Relaxed crystal structures

ZrGa3 (I4/mmm), relaxed in r2SCAN:
{"group": "I4/mmm", "cell": {"a": 3.951, "c": 17.464}, "sites": [["Zr", "4e", 0, 0, 0.1184], ["Ga", "4c", 0, 0.5, 0], ["Ga", "4d", 0, 0.5, 0.25], ["Ga", "4e", 0, 0, 0.3767]]}

ZrGa2 (Cmmm), relaxed in r2SCAN:
{"group": "Cmmm", "cell": {"a": 12.917, "b": 3.986, "c": 4.127}, "sites": [["Zr", "4g", 0.3508, 0, 0], ["Ga", "4h", 0.1788, 0, 0.5], ["Ga", "2c", 0.5, 0, 0.5], ["Ga", "2a", 0, 0, 0]]}

ZrGaAl2 (I4/mmm), relaxed in r2SCAN:
{"group": "I4/mmm", "cell": {"a": 3.973, "c": 17.441}, "sites": [["Zr", "4e", 0, 0, 0.1192], ["Al", "4c", 0, 0.5, 0], ["Al", "4d", 0, 0.5, 0.25], ["Ga", "4e", 0, 0, 0.3775]]}

ZrGa2Al (I4/mmm), relaxed in r2SCAN:
{"group": "I4/mmm", "cell": {"a": 3.984, "c": 17.102}, "sites": [["Zr", "4e", 0, 0, 0.118], ["Ga", "4c", 0, 0.5, 0], ["Ga", "4d", 0, 0.5, 0.25], ["Al", "4e", 0, 0, 0.3731]]}

ZrGa2Al (I4/mmm), relaxed in r2SCAN:
{"group": "I4/mmm", "cell": {"a": 3.965, "c": 17.351}, "sites": [["Zr", "4e", 0, 0, 0.1171], ["Ga", "4c", 0, 0.5, 0], ["Al", "4d", 0, 0.5, 0.25], ["Ga", "4e", 0, 0, 0.3694]]}

ZrGaAl2 (I4/mmm), relaxed in PBEsol:
{"group": "I4/mmm", "cell": {"a": 3.895, "c": 9.076}, "sites": [["Zr", "2a", 0, 0, 0], ["Ga", "2b", 0, 0, 0.5], ["Al", "4d", 0, 0.5, 0.25]]}

Zr2GaAl5 (Immm), relaxed in r2SCAN:
{"group": "Immm", "cell": {"a": 3.981, "b": 4.006, "c": 17.18}, "sites": [["Zr", "4i", 0, 0, 0.1178], ["Ga", "2b", 0, 0.5, 0.5], ["Al", "2d", 0.5, 0, 0.5], ["Al", "4j", 0.5, 0, 0.25], ["Al", "4i", 0, 0, 0.372]]}

ZrZnGaAl (I4/mmm), relaxed in r2SCAN:
{"group": "I4/mmm", "cell": {"a": 4.016, "c": 16.846}, "sites": [["Zr", "4e", 0, 0, 0.115], ["Ga", "4c", 0, 0.5, 0], ["Al", "4d", 0, 0.5, 0.25], ["Zn", "4e", 0, 0, 0.3658]]}

ZrGaAlSi (I4/mmm), relaxed in r2SCAN:
{"group": "I4/mmm", "cell": {"a": 3.981, "c": 16.814}, "sites": [["Zr", "4e", 0, 0, 0.1117], ["Si", "4c", 0, 0.5, 0], ["Al", "4d", 0, 0.5, 0.25], ["Ga", "4e", 0, 0, 0.3672]]}

ZrGaAlSi (I4/mmm), relaxed in r2SCAN:
{"group": "I4/mmm", "cell": {"a": 3.898, "c": 17.438}, "sites": [["Zr", "4e", 0, 0, 0.1176], ["Ga", "4c", 0, 0.5, 0], ["Al", "4d", 0, 0.5, 0.25], ["Si", "4e", 0, 0, 0.3622]]}

ZrZnGa2 (P4/mmm), relaxed in PBEsol:
{"group": "P4/mmm", "cell": {"a": 4.042, "c": 3.964}, "sites": [["Zr", "1a", 0, 0, 0], ["Zn", "1c", 0.5, 0.5, 0], ["Ga", "2e", 0, 0.5, 0.5]]}

LiZr2GaAl4 (P4/mmm), relaxed in r2SCAN:
{"group": "P4/mmm", "cell": {"a": 4.074, "c": 8.193}, "sites": [["Zr", "1a", 0, 0, 0], ["Zr", "1b", 0, 0, 0.5], ["Li", "1c", 0.5, 0.5, 0], ["Ga", "1d", 0.5, 0.5, 0.5], ["Al", "4i", 0, 0.5, 0.2428]]}

LiZr2GaAl4 (P4/mmm), relaxed in PBEsol:
{"group": "P4/mmm", "cell": {"a": 4.058, "c": 8.124}, "sites": [["Zr", "1a", 0, 0, 0], ["Zr", "1b", 0, 0, 0.5], ["Li", "1c", 0.5, 0.5, 0], ["Ga", "1d", 0.5, 0.5, 0.5], ["Al", "4i", 0, 0.5, 0.2426]]}

MgZrGa2 (P4/mmm), relaxed in r2SCAN:
{"group": "P4/mmm", "cell": {"a": 4.115, "c": 8.573}, "sites": [["Zr", "2g", 0, 0, 0.2239], ["Ga", "2h", 0.5, 0.5, 0.2587], ["Ga", "2f", 0, 0.5, 0], ["Mg", "2e", 0, 0.5, 0.5]]}

ZrZnGa2 (P4/mmm), relaxed in r2SCAN:
{"group": "P4/mmm", "cell": {"a": 4.023, "c": 8.182}, "sites": [["Zr", "2g", 0, 0, 0.2417], ["Ga", "2h", 0.5, 0.5, 0.2697], ["Ga", "2f", 0, 0.5, 0], ["Zn", "2e", 0, 0.5, 0.5]]}

ZrBeGa (P-6m2), relaxed in PBEsol:
{"group": "P-6m2", "cell": {"a": 3.967, "c": 3.3}, "sites": [["Zr", "1a", 0, 0, 0], ["Be", "1d", "1/3", "2/3", 0.5], ["Ga", "1f", "2/3", "1/3", 0.5]]}

Zr2ZnGa3Al2 (I4mm), relaxed in PBEsol:
{"group": "I4mm", "cell": {"a": 3.958, "c": 17.075}, "sites": [["Zr", "2a", 0, 0, 0.117], ["Zr", "2a", 0, 0, 0.8859], ["Zn", "2a", 0, 0, 0.3721], ["Ga", "2a", 0, 0, 0.6323], ["Ga", "4b", 0, 0.5, -0.0006], ["Al", "4b", 0, 0.5, 0.2549]]}

Zr2ZnGa3Al2 (I4mm), relaxed in r2SCAN:
{"group": "I4mm", "cell": {"a": 3.982, "c": 17.161}, "sites": [["Zr", "2a", 0, 0, 0.117], ["Zr", "2a", 0, 0, 0.8859], ["Zn", "2a", 0, 0, 0.3707], ["Ga", "2a", 0, 0, 0.6343], ["Ga", "4b", 0, 0.5, -0.0006], ["Al", "4b", 0, 0.5, 0.2548]]}
